Relaxed structures: Im-3m Na(110) on Pm-3m Cu3Au(111)

8 cells of Na(110) on 4 of Cu3Au(111), with [3-31] along [1-21]; the film is strained by +1.3% and −4.1% in the plane and +1.1% along its normal. The learned potential PET-MAD placed the film on the substrate, for up to three pairs of terminations. DFT then relaxed up to 6 Å on each side of the interface, with the rest of the substrate held and the rest of the film rigid, and the same atoms of each slab alone.

The interface (Au24Cu72Na32), relaxed in r2SCAN+rVV10:
128
Lattice="0 9.1267 0 -10.5386 0 0 0 0 35.84" pbc="T T F"
Au -7.902 1.525 6.785
Au -2.633 1.525 6.785
Au -10.537 6.088 6.785
Au -5.267 6.088 6.785
Cu -10.537 1.471 6.899
Cu -5.267 1.471 6.899
Cu -9.177 3.831 6.9
Cu -6.629 3.833 6.899
Cu -3.907 3.831 6.9
Cu -1.36 3.833 6.899
Cu -7.902 6.034 6.899
Cu -2.633 6.034 6.899
Cu -9.264 8.397 6.899
Cu -6.542 8.395 6.9
Cu -3.995 8.397 6.899
Cu -1.273 8.395 6.9
Cu -9.208 0.769 8.983
Cu -6.599 0.771 8.985
Cu -3.938 0.769 8.983
Cu -1.329 0.771 8.985
Au -10.537 3.044 9
Cu -7.903 3.032 8.982
Au -5.267 3.044 9
Cu -2.634 3.032 8.982
Cu -9.233 5.335 8.985
Cu -6.573 5.333 8.983
Cu -3.964 5.335 8.985
Cu -1.304 5.333 8.983
Au -7.902 7.608 9
Cu -5.268 7.595 8.982
Au -2.633 7.608 9
Cu 0.001 7.595 8.982
Cu -7.904 0.004 11.121
Au -5.269 0.002 11.119
Cu -2.634 0.004 11.121
Au 0.001 0.002 11.119
Cu -9.219 2.282 11.122
Cu -6.59 2.281 11.12
Cu -3.95 2.282 11.122
Cu -1.321 2.281 11.12
Au -7.903 4.565 11.119
Cu -5.269 4.567 11.121
Au -2.634 4.565 11.119
Cu 0 4.567 11.121
Cu -9.225 6.845 11.12
Cu -6.584 6.845 11.122
Cu -3.956 6.845 11.12
Cu -1.315 6.845 11.122
Cu -5.267 1.506 13.244
Cu -6.595 3.801 13.247
Cu -3.95 3.799 13.242
Cu -9.222 8.363 13.246
Cu -6.583 8.364 13.246
Au -7.901 1.518 13.268
Au -2.635 1.515 13.265
Cu -0.002 1.521 13.255
Cu -9.219 3.797 13.263
Cu -1.318 3.799 13.255
Cu -7.908 6.083 13.251
Au -5.272 6.079 13.261
Cu -2.631 6.087 13.26
Au 0 6.072 13.264
Cu -3.945 8.356 13.261
Cu -1.319 8.36 13.258
Au -5.276 3.024 15.349
Cu -3.959 0.741 15.41
Cu -9.232 0.762 15.387
Cu -6.565 0.75 15.413
Cu -1.323 0.761 15.408
Cu -7.906 3.049 15.437
Au -0.006 3.044 15.395
Cu -2.629 3.068 15.4
Cu -9.204 5.306 15.418
Cu -6.625 5.308 15.391
Cu -3.928 5.31 15.374
Cu -1.32 5.316 15.423
Cu -10.537 7.607 15.378
Au -7.894 7.616 15.373
Cu -5.272 7.616 15.398
Au -2.628 7.604 15.417
Cu -3.897 2.287 17.432
Cu -5.277 4.593 17.38
Cu -9.231 6.844 17.439
Cu -7.91 0.091 17.477
Cu -2.63 0.052 17.541
Cu -9.216 2.269 17.5
Cu -6.591 2.272 17.518
Cu -1.361 2.262 17.522
Cu -10.536 4.592 17.524
Cu -6.568 6.818 17.498
Cu -4.055 6.808 17.461
Cu -1.231 6.807 17.512
Au -10.532 9.111 17.566
Au -5.261 0 17.657
Au -7.901 4.567 17.71
Au -2.66 4.599 17.655
Na -2.803 7.202 19.942
Na -5.524 5.031 19.999
Na -9.504 6.019 20.029
Na -6.891 8.332 20.026
Na -4.183 1.48 20.051
Na -8.052 2.627 20.059
Na -1.466 3.741 20.107
Na -0.297 0.487 20.261
Na -6.135 2.131 23.141
Na -3.515 4.418 23.088
Na -7.463 5.546 23.103
Na -0.881 6.707 23.119
Na -4.822 7.832 23.078
Na -2.227 1.008 23.195
Na -10.081 3.255 23.154
Na -8.754 8.962 23.155
Na -0.212 0.43 26.118
Na -4.164 1.571 26.118
Na -8.116 2.712 26.118
Na -1.529 3.853 26.118
Na -5.481 4.994 26.118
Na -9.433 6.134 26.118
Na -2.846 7.275 26.118
Na -6.798 8.416 26.118
Na -2.187 1.005 29.107
Na -6.139 2.146 29.107
Na -10.091 3.286 29.107
Na -3.505 4.427 29.107
Na -7.457 5.568 29.107
Na -0.87 6.709 29.107
Na -4.822 7.85 29.107
Na -8.774 8.991 29.107

The strained slab of Im-3m Na(110) alone (Na32), relaxed in r2SCAN+rVV10:
32
Lattice="0 9.1267 0 -10.5386 0 0 0 0 22.4" pbc="T T F"
Na -0.222 0.415 6.791
Na -4.182 1.527 6.766
Na -8.117 2.684 6.757
Na -1.529 3.813 6.761
Na -5.493 4.965 6.77
Na -9.465 6.106 6.765
Na -2.847 7.24 6.757
Na -6.818 8.378 6.764
Na -2.209 0.99 9.7
Na -6.147 2.134 9.7
Na -10.1 3.273 9.7
Na -3.512 4.418 9.699
Na -7.476 5.56 9.694
Na -0.875 6.699 9.705
Na -4.828 7.832 9.694
Na -8.772 8.967 9.702
Na -0.206 0.434 12.654
Na -4.158 1.575 12.654
Na -8.11 2.716 12.654
Na -1.523 3.857 12.654
Na -5.475 4.997 12.654
Na -9.427 6.138 12.654
Na -2.84 7.279 12.654
Na -6.792 8.42 12.654
Na -2.182 1.008 15.643
Na -6.134 2.149 15.643
Na -10.085 3.29 15.643
Na -3.499 4.431 15.643
Na -7.451 5.572 15.643
Na -0.864 6.713 15.643
Na -4.816 7.854 15.643
Na -8.768 8.994 15.643
